Relaxed crystal structures

CuGaSe2 (I-42d), relaxed in PBE:
{"group": "I-42d", "cell": {"a": 5.674, "c": 11.251}, "sites": [["Cu", "4a", 0, 0, 0], ["Ga", "4b", 0, 0, 0.5], ["Se", "8d", 0.244, 0.25, 0.125]]}

AgInSe2 (I-42d), relaxed in PBE:
{"group": "I-42d", "cell": {"a": 6.195, "c": 12.068}, "sites": [["Ag", "4a", 0, 0, 0], ["In", "4b", 0, 0, 0.5], ["Se", "8d", 0.2537, 0.25, 0.125]]}

LiInSe2 (I-42d), relaxed in PBE:
{"group": "I-42d", "cell": {"a": 6.039, "c": 11.865}, "sites": [["Li", "4a", 0, 0, 0], ["In", "4b", 0, 0, 0.5], ["Se", "8d", 0.2419, 0.25, 0.125]]}

NaMnSe2 (I-42d), relaxed in PBE:
{"group": "I-42d", "cell": {"a": 7.027, "c": 7.939}, "sites": [["Na", "4a", 0, 0, 0], ["Mn", "4b", 0, 0, 0.5], ["Se", "8d", 0.3144, 0.25, 0.125]]}

NaGaSe2 (I-42d), no spin, relaxed in PBE:
{"group": "I-42d", "cell": {"a": 6.657, "c": 9.968}, "sites": [["Na", "4a", 0, 0, 0], ["Ga", "4b", 0, 0, 0.5], ["Se", "8d", 0.3079, 0.25, 0.125]]}

LiMnTe2 (I-42d), relaxed in PBE:
{"group": "I-42d", "cell": {"a": 6.446, "c": 11.717}, "sites": [["Li", "4a", 0, 0, 0], ["Mn", "4b", 0, 0, 0.5], ["Te", "8d", 0.2718, 0.25, 0.125]]}

MgMnTe2 (I-42d), relaxed in PBE:
{"group": "I-42d", "cell": {"a": 6.403, "c": 12.745}, "sites": [["Mg", "4a", 0, 0, 0], ["Mn", "4b", 0, 0, 0.5], ["Te", "8d", 0.2635, 0.25, 0.125]]}

NaFeS2 (I-42d), relaxed in PBE:
{"group": "I-42d", "cell": {"a": 6.093, "c": 9.896}, "sites": [["Na", "4a", 0, 0, 0], ["Fe", "4b", 0, 0, 0.5], ["S", "8d", 0.3311, 0.25, 0.125]]}

LiTlSe2 (I-42d), relaxed in PBE:
{"group": "I-42d", "cell": {"a": 6.077, "c": 12.226}, "sites": [["Li", "4a", 0, 0, 0], ["Tl", "4b", 0, 0, 0.5], ["Se", "8d", 0.2306, 0.25, 0.125]]}

CuMgTe2 (I-42d), relaxed in PBE:
{"group": "I-42d", "cell": {"a": 6.283, "c": 12.164}, "sites": [["Mg", "4a", 0, 0, 0], ["Cu", "4b", 0, 0, 0.5], ["Te", "8d", 0.2829, 0.25, 0.125]]}

HgCdSe2 (I-42d), relaxed in PBE:
{"group": "I-42d", "cell": {"a": 6.226, "c": 12.465}, "sites": [["Cd", "4a", 0, 0, 0], ["Hg", "4b", 0, 0, 0.5], ["Se", "8d", 0.2466, 0.25, 0.125]]}

YPt2B (P6222), no spin, relaxed in PBE:
{"group": "P6_222", "cell": {"a": 5.348, "c": 7.992}, "sites": [["Y", "3c", 0.5, 0, 0], ["B", "3d", 0.5, 0, 0.5], ["Pt", "6i", 0.1526, 0.3052, 0]]}

YPt2B (I-42d), relaxed in PBE:
{"group": "I-42d", "cell": {"a": 6.934, "c": 5.757}, "sites": [["Y", "4a", 0, 0, 0], ["B", "4b", 0, 0, 0.5], ["Pt", "8d", 0.3657, 0.25, 0.125]]}

NaCoS2 (I-42d), relaxed in PBE:
{"group": "I-42d", "cell": {"a": 6.494, "c": 7.516}, "sites": [["Na", "4a", 0, 0, 0], ["Co", "4b", 0, 0, 0.5], ["S", "8d", 0.3426, 0.25, 0.125]]}
